Relaxed structures from a DFT study of these cases:
- GeH4 adsorbed on amorphous Si2N2O with 1.7 NH2, 3.4 OH and 3.4 NH per nm²
- the reaction O-H* + GeH4 → O-GeH3* + H2 on amorphous Si2N2O with 1.7 NH2, 3.4 OH and 3.4 NH per nm²
- the reaction GeH4 → GeH3* + H* (with the H going to the surface's N or O, opening one of the surface's Si-N bonds) on amorphous Si2N2O with 1.7 NH2, 3.4 OH and 3.4 NH per nm²
- the reaction N-H* + GeH4 → N-GeH3* + H2 on amorphous Si2N2O with 1.7 NH2, 3.4 OH and 3.4 NH per nm²

They can include metastable forms and reference structures, such as a clean host or a free molecule. Learned potentials proposed many of the starting structures, and made any amorphous part.

A slab (GeH26N38O18Si35), relaxed in r2SCAN+rVV10 with the first 43 atoms held:
118
Lattice="10.922 0 0 0.0679 10.7905 0 0 0 32.5" pbc="T T F"
H 0.708 9.594 6
H 10.115 7.177 6.79
N 0.896 10.101 6.853
H 7.609 5.787 6.981
H 4.85 7.588 7.139
H 3.106 3.447 7.18
H 0.412 4.178 7.151
H 6.426 8.573 7.28
H 3.903 5.499 7.486
H 7.761 3.693 7.649
O 9.733 1.228 7.785
H 4.053 0.94 7.923
N 7.094 8.241 7.956
Si 10.594 10.637 7.956
N 2.712 3.195 8.079
Si 4.576 6.609 8.206
Si 7.427 6.565 8.23
Si 10.137 7.73 8.165
N 9.49 9.339 8.226
N 7.232 0.273 8.261
Si 1.631 9.395 8.302
H 3.095 9.39 8.338
N 7.762 3.069 8.437
Si 1.142 3.917 8.402
H 6.286 0.528 8.525
Si 8.35 1.501 8.583
N 0.922 7.84 8.628
Si 3.59 1.934 8.909
Si 7.85 9.495 8.861
N 6.018 6.035 9.082
N 8.939 6.819 9.06
N 0.775 10.541 9.269
N 3.588 7.161 9.469
O 0.424 2.97 9.571
N 1.164 5.246 9.554
Si 1.85 6.815 9.665
O 4.874 2.335 9.835
O 2.588 1.441 10.069
Si 8.107 3.356 10.133
N 8.503 1.684 10.305
N 9.365 4.446 10.44
Si 9.002 6.091 10.548
Si 0.161 4.258 10.594
Si 1.455 0.443 10.61
N 7.654 9.655 10.616
Si 6.16 5.464 10.727
N 6.687 3.828 10.953
Si 3.834 7.178 11.187
Si 7.766 0.535 11.253
Si 5.568 2.565 11.29
O 10.334 6.61 11.292
N 2.103 7.259 11.346
O 2.445 10.036 11.271
N 7.521 6.309 11.38
O 4.793 5.888 11.495
N 0.426 1.04 11.891
N 6.266 1.105 11.96
O 4.399 8.373 12.136
Si 1.802 8.782 12.068
N 0.131 9.11 12.087
O 4.607 3.368 12.306
N 0.417 4.018 12.325
Si 7.955 9.213 12.334
N 8.794 10.731 12.539
Si 10.418 7.64 12.556
Si 10.46 10.616 12.693
Si 0.83 2.415 12.871
Si 7.991 6.411 13.021
N 8.818 7.911 12.979
N 2.454 2.232 13.303
N 6.642 9.342 13.448
Si 5.93 0.193 13.456
Si 3.67 3.382 13.596
Si 10.749 5.076 13.707
N 0.368 6.741 13.699
N 2.316 8.68 13.713
Si 3.992 8.983 13.651
N 4.317 10.69 13.738
N 8.987 5.163 13.755
O 3.164 4.824 14.109
O 10.922 2.15 14.282
N 6.839 6.428 14.259
O 10.706 10.482 14.325
Si 3.248 1.13 14.388
O 6.589 1.063 14.68
Si 6.437 8.078 14.715
Si 1.381 7.674 14.769
N 4.347 2.434 14.879
O 6.817 3.726 14.946
Si 7.725 5.072 14.979
N 4.769 8.218 14.95
N 0.592 4.582 15.164
Si 0.344 0.879 15.254
Si 5.978 2.399 15.398
H 4.232 7.483 15.406
H 10.816 9.121 15.438
N 2.035 0.654 15.484
H 0.336 3.675 15.523
Si 2.236 5.014 15.472
N 2.345 6.683 15.785
O 0.491 8.491 15.872
O 7.325 8.405 16.049
H 2.31 10.718 16.16
H 8.061 0.113 16.346
H 7.807 7.634 16.384
H 3.413 3.45 16.494
N 8.33 5.404 16.539
H 9.334 5.479 16.64
O 10.564 0.977 16.685
O 2.786 4.15 16.728
H 2.206 6.924 16.759
N 6.035 2.373 17.101
Ge 9.121 0.2 17.417
H 7.906 4.996 17.358
H 5.467 1.697 17.591
H 6.929 2.451 17.563
H 9.651 9.65 17.964
H 8.753 1.152 18.554

A slab (H24N38O18Si35), relaxed in r2SCAN+rVV10 with the first 43 atoms held:
115
Lattice="10.922 0 0 0.0679 10.7905 0 0 0 30" pbc="T T F"
H 0.708 9.594 6
H 10.115 7.177 6.79
N 0.896 10.101 6.853
H 7.609 5.787 6.981
H 4.85 7.588 7.139
H 3.106 3.447 7.18
H 0.412 4.178 7.151
H 6.426 8.573 7.281
H 3.903 5.499 7.486
H 7.761 3.693 7.649
O 9.733 1.228 7.785
H 4.053 0.94 7.923
N 7.094 8.241 7.956
Si 10.594 10.637 7.956
N 2.712 3.195 8.079
Si 4.576 6.609 8.206
Si 7.427 6.565 8.23
Si 10.137 7.73 8.165
N 9.49 9.339 8.226
N 7.232 0.273 8.261
Si 1.631 9.395 8.302
H 3.095 9.39 8.338
N 7.762 3.069 8.437
Si 1.142 3.917 8.402
H 6.286 0.528 8.525
Si 8.35 1.501 8.583
N 0.922 7.84 8.628
Si 3.59 1.934 8.909
Si 7.85 9.495 8.861
N 6.018 6.035 9.082
N 8.939 6.819 9.06
N 0.775 10.541 9.269
N 3.588 7.161 9.469
O 0.424 2.97 9.571
N 1.164 5.246 9.554
Si 1.85 6.815 9.665
O 4.874 2.335 9.835
O 2.588 1.441 10.069
Si 8.107 3.356 10.133
N 8.503 1.684 10.305
N 9.365 4.446 10.44
Si 9.002 6.091 10.548
Si 0.161 4.258 10.594
Si 1.458 0.439 10.609
N 7.653 9.66 10.61
Si 6.163 5.466 10.73
N 6.687 3.828 10.953
Si 3.831 7.171 11.188
Si 7.767 0.538 11.257
Si 5.567 2.568 11.288
O 10.335 6.609 11.291
N 2.101 7.254 11.347
O 2.449 10.032 11.269
N 7.523 6.309 11.392
O 4.795 5.887 11.497
N 0.434 1.039 11.889
N 6.268 1.113 11.973
O 4.387 8.366 12.142
Si 1.805 8.779 12.068
N 0.134 9.108 12.078
O 4.591 3.363 12.291
N 0.419 4.021 12.321
Si 7.958 9.207 12.315
N 8.796 10.726 12.537
Si 10.424 7.639 12.555
Si 10.465 10.613 12.684
Si 0.831 2.422 12.866
Si 8.008 6.411 13.036
N 8.824 7.916 12.974
N 2.45 2.235 13.331
Si 5.913 0.172 13.443
N 6.624 9.329 13.401
Si 3.685 3.373 13.601
Si 10.742 5.072 13.719
N 0.363 6.741 13.707
N 2.307 8.675 13.719
Si 3.98 8.972 13.657
N 4.301 10.68 13.741
N 8.982 5.154 13.765
O 3.197 4.822 14.11
O 10.899 2.149 14.26
N 6.869 6.455 14.293
O 10.712 10.472 14.316
Si 3.244 1.126 14.407
O 6.59 0.962 14.723
Si 6.442 8.097 14.693
O 6.811 3.685 14.799
Si 1.375 7.669 14.781
N 4.382 2.411 14.869
Si 7.683 5.052 14.983
N 4.774 8.216 14.954
N 0.626 4.563 15.144
Si 0.334 0.882 15.227
Si 6.036 2.364 15.359
H 4.248 7.472 15.408
N 2.017 0.666 15.51
Si 2.258 5.01 15.465
H 10.787 9.088 15.525
H 0.338 3.695 15.564
N 2.358 6.678 15.783
O 0.517 8.485 15.907
O 7.392 8.473 15.977
H 7.43 9.411 16.184
H 2.278 10.708 16.168
H 3.375 3.39 16.455
N 8.046 5.229 16.624
H 9.554 1.049 16.654
O 10.515 1 16.663
O 2.826 4.145 16.717
H 2.207 6.911 16.759
H 8.475 6.095 16.922
N 6.367 2.305 17.033
H 8.403 4.444 17.146
H 6.005 1.54 17.583
H 6.282 3.169 17.551

A slab (GeH26N38O18Si35), relaxed in r2SCAN+rVV10 with the first 43 atoms held:
118
Lattice="10.922 0 0 0.0679 10.7905 0 0 0 30" pbc="T T F"
H 0.708 9.594 6
H 10.115 7.177 6.79
N 0.896 10.101 6.853
H 7.609 5.787 6.981
H 4.85 7.588 7.139
H 3.106 3.447 7.18
H 0.412 4.178 7.151
H 6.426 8.573 7.281
H 3.903 5.499 7.486
H 7.761 3.693 7.649
O 9.733 1.228 7.785
H 4.053 0.94 7.923
N 7.094 8.241 7.956
Si 10.594 10.637 7.956
N 2.712 3.195 8.079
Si 4.576 6.609 8.206
Si 7.427 6.565 8.23
Si 10.137 7.73 8.165
N 9.49 9.339 8.226
N 7.232 0.273 8.261
Si 1.631 9.395 8.302
H 3.095 9.39 8.338
N 7.762 3.069 8.437
Si 1.142 3.917 8.402
H 6.286 0.528 8.525
Si 8.35 1.501 8.583
N 0.922 7.84 8.628
Si 3.59 1.934 8.909
Si 7.85 9.495 8.861
N 6.018 6.035 9.082
N 8.939 6.819 9.06
N 0.775 10.541 9.269
N 3.588 7.161 9.469
O 0.424 2.97 9.571
N 1.164 5.246 9.554
Si 1.85 6.815 9.665
O 4.874 2.335 9.835
O 2.588 1.441 10.069
Si 8.107 3.356 10.133
N 8.503 1.684 10.305
N 9.365 4.446 10.44
Si 9.002 6.091 10.548
Si 0.161 4.258 10.594
Si 1.458 0.44 10.608
N 7.654 9.66 10.611
Si 6.163 5.467 10.73
N 6.687 3.829 10.953
Si 3.831 7.173 11.188
Si 7.766 0.538 11.257
Si 5.567 2.568 11.288
O 10.335 6.608 11.292
N 2.101 7.254 11.347
O 2.449 10.033 11.269
N 7.523 6.309 11.392
O 4.796 5.89 11.498
N 0.431 1.04 11.887
N 6.267 1.112 11.972
O 4.387 8.368 12.142
Si 1.804 8.779 12.066
N 0.133 9.108 12.072
O 4.589 3.366 12.286
N 0.418 4.021 12.322
Si 7.958 9.208 12.319
N 8.796 10.727 12.539
Si 10.424 7.64 12.554
Si 10.465 10.613 12.681
Si 0.83 2.421 12.866
Si 8.008 6.412 13.036
N 8.824 7.916 12.975
N 2.449 2.234 13.328
Si 5.916 0.176 13.447
N 6.626 9.331 13.409
Si 3.682 3.375 13.595
Si 10.744 5.075 13.718
N 0.364 6.743 13.706
N 2.305 8.679 13.718
Si 3.979 8.976 13.656
N 4.303 10.683 13.742
N 8.984 5.157 13.765
O 3.196 4.824 14.107
O 10.902 2.145 14.263
N 6.87 6.456 14.294
O 10.718 10.47 14.311
Si 3.247 1.129 14.405
O 6.592 0.976 14.718
Si 6.437 8.096 14.698
O 6.839 3.679 14.811
Si 1.374 7.672 14.78
N 4.382 2.416 14.862
Si 7.691 5.06 14.987
N 4.77 8.217 14.953
N 0.625 4.564 15.145
Si 0.339 0.876 15.227
Si 6.033 2.373 15.363
H 4.239 7.477 15.41
N 2.023 0.671 15.513
H 0.351 3.682 15.545
Si 2.258 5.012 15.463
H 10.777 9.079 15.534
N 2.357 6.68 15.781
O 0.516 8.484 15.91
O 7.371 8.451 16
H 2.289 10.723 16.179
H 7.294 9.358 16.312
H 3.387 3.4 16.455
H 9.554 0.968 16.648
N 8.052 5.262 16.629
O 10.516 0.981 16.661
O 2.827 4.148 16.715
H 2.205 6.911 16.757
H 8.382 6.178 16.906
N 6.267 2.297 17.049
H 8.56 4.54 17.119
H 5.224 10.644 17.196
H 6.413 3.193 17.5
Ge 5.371 1.069 18.096
H 4.025 1.616 18.567
H 6.246 0.711 19.29

A slab (GeH26N38O18Si35), relaxed in r2SCAN+rVV10 with the first 43 atoms held:
118
Lattice="10.922 0 0 0.0679 10.7905 0 0 0 30" pbc="T T F"
H 0.708 9.594 6
H 10.115 7.177 6.79
N 0.896 10.101 6.853
H 7.608 5.787 6.981
H 4.85 7.588 7.139
H 3.106 3.447 7.18
H 0.412 4.178 7.15
H 6.426 8.573 7.28
H 3.903 5.499 7.486
H 7.761 3.693 7.649
O 9.733 1.228 7.785
H 4.053 0.94 7.923
N 7.094 8.241 7.956
Si 10.594 10.637 7.956
N 2.712 3.195 8.079
Si 4.576 6.609 8.206
Si 7.427 6.565 8.23
Si 10.137 7.73 8.165
N 9.49 9.339 8.226
N 7.232 0.273 8.261
Si 1.631 9.395 8.302
H 3.095 9.39 8.338
N 7.762 3.068 8.437
Si 1.142 3.917 8.402
H 6.286 0.528 8.525
Si 8.35 1.5 8.583
N 0.922 7.84 8.628
Si 3.59 1.934 8.909
Si 7.85 9.495 8.861
N 6.018 6.035 9.082
N 8.939 6.819 9.06
N 0.775 10.541 9.269
N 3.588 7.161 9.469
O 0.424 2.97 9.571
N 1.164 5.246 9.554
Si 1.85 6.815 9.665
O 4.874 2.335 9.835
O 2.588 1.441 10.069
Si 8.107 3.356 10.133
N 8.503 1.684 10.305
N 9.365 4.446 10.44
Si 9.002 6.091 10.548
Si 0.161 4.258 10.594
Si 1.457 0.44 10.609
N 7.651 9.661 10.612
Si 6.163 5.467 10.729
N 6.687 3.829 10.954
Si 3.832 7.174 11.188
Si 7.766 0.539 11.258
Si 5.566 2.569 11.288
O 10.336 6.608 11.292
N 2.101 7.255 11.347
O 2.449 10.034 11.27
N 7.524 6.31 11.388
O 4.796 5.89 11.497
N 0.431 1.04 11.887
N 6.268 1.115 11.977
O 4.386 8.368 12.146
Si 1.804 8.779 12.067
N 0.133 9.108 12.072
O 4.584 3.366 12.282
N 0.415 4.021 12.323
Si 7.957 9.209 12.319
N 8.796 10.728 12.539
Si 10.423 7.64 12.554
Si 10.464 10.612 12.681
Si 0.826 2.421 12.867
Si 8.006 6.413 13.031
N 8.823 7.916 12.973
N 2.446 2.235 13.329
Si 5.915 0.174 13.448
N 6.626 9.331 13.411
Si 3.677 3.378 13.591
Si 10.739 5.075 13.719
N 0.361 6.743 13.707
N 2.304 8.678 13.719
Si 3.978 8.977 13.66
N 4.301 10.685 13.744
N 8.979 5.158 13.765
O 3.188 4.826 14.101
O 10.898 2.144 14.264
N 6.859 6.454 14.278
O 10.72 10.466 14.31
Si 3.244 1.132 14.408
O 6.588 0.972 14.725
Si 6.437 8.092 14.697
O 6.805 3.692 14.785
Si 1.373 7.671 14.781
N 4.377 2.423 14.861
Si 7.675 5.06 14.978
N 4.771 8.223 14.96
N 0.622 4.564 15.145
Si 0.335 0.873 15.226
Si 6.028 2.378 15.351
H 4.243 7.482 15.417
N 2.019 0.674 15.515
Si 2.255 5.011 15.461
H 10.779 9.08 15.533
H 0.337 3.692 15.559
N 2.356 6.679 15.783
O 0.515 8.482 15.911
O 7.387 8.41 15.994
H 2.287 10.728 16.183
H 3.375 3.388 16.439
H 7.332 9.298 16.359
H 9.548 0.921 16.645
N 8.023 5.245 16.621
O 10.508 0.971 16.66
O 2.829 4.144 16.709
H 2.199 6.908 16.758
H 8.424 6.125 16.915
N 6.303 2.262 17.026
H 8.409 4.472 17.143
H 5.037 10.651 17.326
H 6.215 3.1 17.584
H 7.468 10.671 17.829
Ge 6.097 0.685 17.945
H 5.829 1.011 19.405
